Relaxed structures: Rb2KAs

One point defect at a time was put into Rb2KAs: As vacancy; H interstitial; F interstitial. The perfect cell has 32 atoms. Its lattice was held, and the atoms relaxed.

Rb2KAs (P63/mmc), relaxed in r2SCAN:
{"group": "P6_3/mmc", "cell": {"a": 5.885, "c": 10.853}, "sites": [["As", "2d", "1/3", "2/3", 0.75], ["K", "2b", 0, 0, 0.25], ["Rb", "4f", "1/3", "2/3", 0.0828]]}

A neutral As vacancy in Rb2KAs (P63/mmc), 32-atom cell, relaxed in r2SCAN:
{"group": "P-6m2", "cell": {"a": 11.769, "c": 10.853}, "sites": [["As", "1c", "1/3", "2/3", 0], ["As", "3j", 0.3333, 0.1667, 0], ["As", "3k", 0.5006, 0.0012, 0.5], ["K", "1e", "2/3", "1/3", 0], ["K", "1f", "2/3", "1/3", 0.5], ["K", "3j", 0.1658, 0.3315, 0], ["K", "3k", 0.1695, 0.339, 0.5], ["Rb", "2g", 0, 0, 0.1637], ["Rb", "2h", "1/3", "2/3", 0.3313], ["Rb", "6n", 0.0082, 0.5041, 0.1651], ["Rb", "6n", 0.358, 0.179, 0.324]]}

A neutral As vacancy in Rb2KAs (P63/mmc), 32-atom cell, relaxed in PBEsol:
{"group": "P-6m2", "cell": {"a": 11.673, "c": 10.739}, "sites": [["As", "1a", 0, 0, 0], ["As", "3j", 0.5002, 0.0004, 0], ["As", "3k", 0.1672, 0.3344, 0.5], ["K", "1c", "1/3", "2/3", 0], ["K", "1d", "1/3", "2/3", 0.5], ["K", "3j", 0.3355, 0.1678, 0], ["K", "3k", 0.3289, 0.1645, 0.5], ["Rb", "2g", 0, 0, 0.331], ["Rb", "2i", "2/3", "1/3", 0.166], ["Rb", "6n", 0.0256, 0.5128, 0.3228], ["Rb", "6n", 0.1621, 0.3243, 0.1659]]}

A neutral H interstitial in Rb2KAs (P63/mmc), 32-atom cell, relaxed in r2SCAN:
{"group": "C2/m", "cell": {"a": 20.385, "b": 11.769, "c": 10.853, "beta": 90.0}, "sites": [["As", "4i", 0.1667, 0, 0.2483], ["As", "4i", 0.1689, 0.5, 0.2453], ["As", "8j", 0.0845, 0.2466, 0.7546], ["H", "2d", 0, 0.5, 0.5], ["K", "4i", 0.0001, 0.5, 0.256], ["K", "4i", 0.0009, 0, 0.2552], ["K", "8j", 0.2496, 0.2486, 0.2554], ["Rb", "4i", 0.1533, 0.5, 0.5797], ["Rb", "4i", 0.1667, 0, 0.5756], ["Rb", "4i", 0.1667, 0, 0.9137], ["Rb", "4i", 0.1679, 0.5, 0.9164], ["Rb", "8j", 0.0767, 0.2699, 0.4202], ["Rb", "8j", 0.084, 0.2481, 0.0835]]}

A neutral H interstitial in Rb2KAs (P63/mmc), 32-atom cell, relaxed in PBEsol:
{"group": "C2", "cell": {"a": 20.218, "b": 11.673, "c": 10.739, "beta": 90.0}, "sites": [["As", "4c", 0.0844, 0.7509, 0.7535], ["As", "4c", 0.0844, 0.2447, 0.7536], ["As", "4c", 0.1667, 0.9979, 0.2457], ["As", "4c", 0.1687, 0.4978, 0.2463], ["H", "2b", 0, 0.4977, 0.5], ["K", "4c", 0.0001, 0.4977, 0.2544], ["K", "4c", 0.0009, 0.9978, 0.2555], ["K", "4c", 0.2496, 0.7492, 0.2558], ["K", "4c", 0.2496, 0.2465, 0.2558], ["Rb", "4c", 0.0766, 0.7278, 0.4205], ["Rb", "4c", 0.0766, 0.2677, 0.4206], ["Rb", "4c", 0.0842, 0.2454, 0.0819], ["Rb", "4c", 0.0842, 0.7503, 0.0819], ["Rb", "4c", 0.1532, 0.4978, 0.5792], ["Rb", "4c", 0.1666, 0.9978, 0.5724], ["Rb", "4c", 0.1667, 0.9979, 0.9126], ["Rb", "4c", 0.1683, 0.4978, 0.918]]}

A neutral F interstitial in Rb2KAs (P63/mmc), 32-atom cell, relaxed in r2SCAN:
{"group": "C2", "cell": {"a": 20.385, "b": 11.769, "c": 10.853, "beta": 90.0}, "sites": [["As", "4c", 0.0837, 0.7502, 0.7499], ["As", "4c", 0.0853, 0.2438, 0.7565], ["As", "4c", 0.1651, 0.9973, 0.2487], ["As", "4c", 0.1689, 0.4991, 0.2436], ["F", "2b", 0, 0.4643, 0.5], ["K", "4c", 0.0006, 0.9989, 0.7506], ["K", "4c", 0.002, 0.4972, 0.2681], ["K", "4c", 0.2494, 0.2451, 0.2593], ["K", "4c", 0.2498, 0.7511, 0.2539], ["Rb", "4c", 0.0742, 0.2658, 0.4209], ["Rb", "4c", 0.0794, 0.7452, 0.4159], ["Rb", "4c", 0.0837, 0.7449, 0.0806], ["Rb", "4c", 0.0841, 0.249, 0.0841], ["Rb", "4c", 0.1448, 0.4977, 0.5724], ["Rb", "4c", 0.1671, 0.4975, 0.9113], ["Rb", "4c", 0.1677, 0.9969, 0.9152], ["Rb", "4c", 0.1692, 0.0021, 0.5769]]}

A neutral F interstitial in Rb2KAs (P63/mmc), 32-atom cell, relaxed in PBEsol:
{"group": "C2", "cell": {"a": 20.218, "b": 11.673, "c": 10.739, "beta": 90.0}, "sites": [["As", "4c", 0.0837, 0.7502, 0.7499], ["As", "4c", 0.0853, 0.2437, 0.7567], ["As", "4c", 0.1657, 0.997, 0.2474], ["As", "4c", 0.169, 0.4992, 0.2453], ["F", "2b", 0, 0.4622, 0.5], ["K", "4c", 0.0002, 0.999, 0.7482], ["K", "4c", 0.0013, 0.4973, 0.2678], ["K", "4c", 0.2494, 0.2458, 0.2588], ["K", "4c", 0.2498, 0.7505, 0.2524], ["Rb", "4c", 0.0748, 0.2676, 0.4229], ["Rb", "4c", 0.0801, 0.7438, 0.4179], ["Rb", "4c", 0.0834, 0.7461, 0.0803], ["Rb", "4c", 0.0838, 0.2478, 0.0837], ["Rb", "4c", 0.1493, 0.4977, 0.5746], ["Rb", "4c", 0.1668, 0.4976, 0.9149], ["Rb", "4c", 0.1673, 0.9968, 0.915], ["Rb", "4c", 0.1686, 0.0027, 0.5746]]}
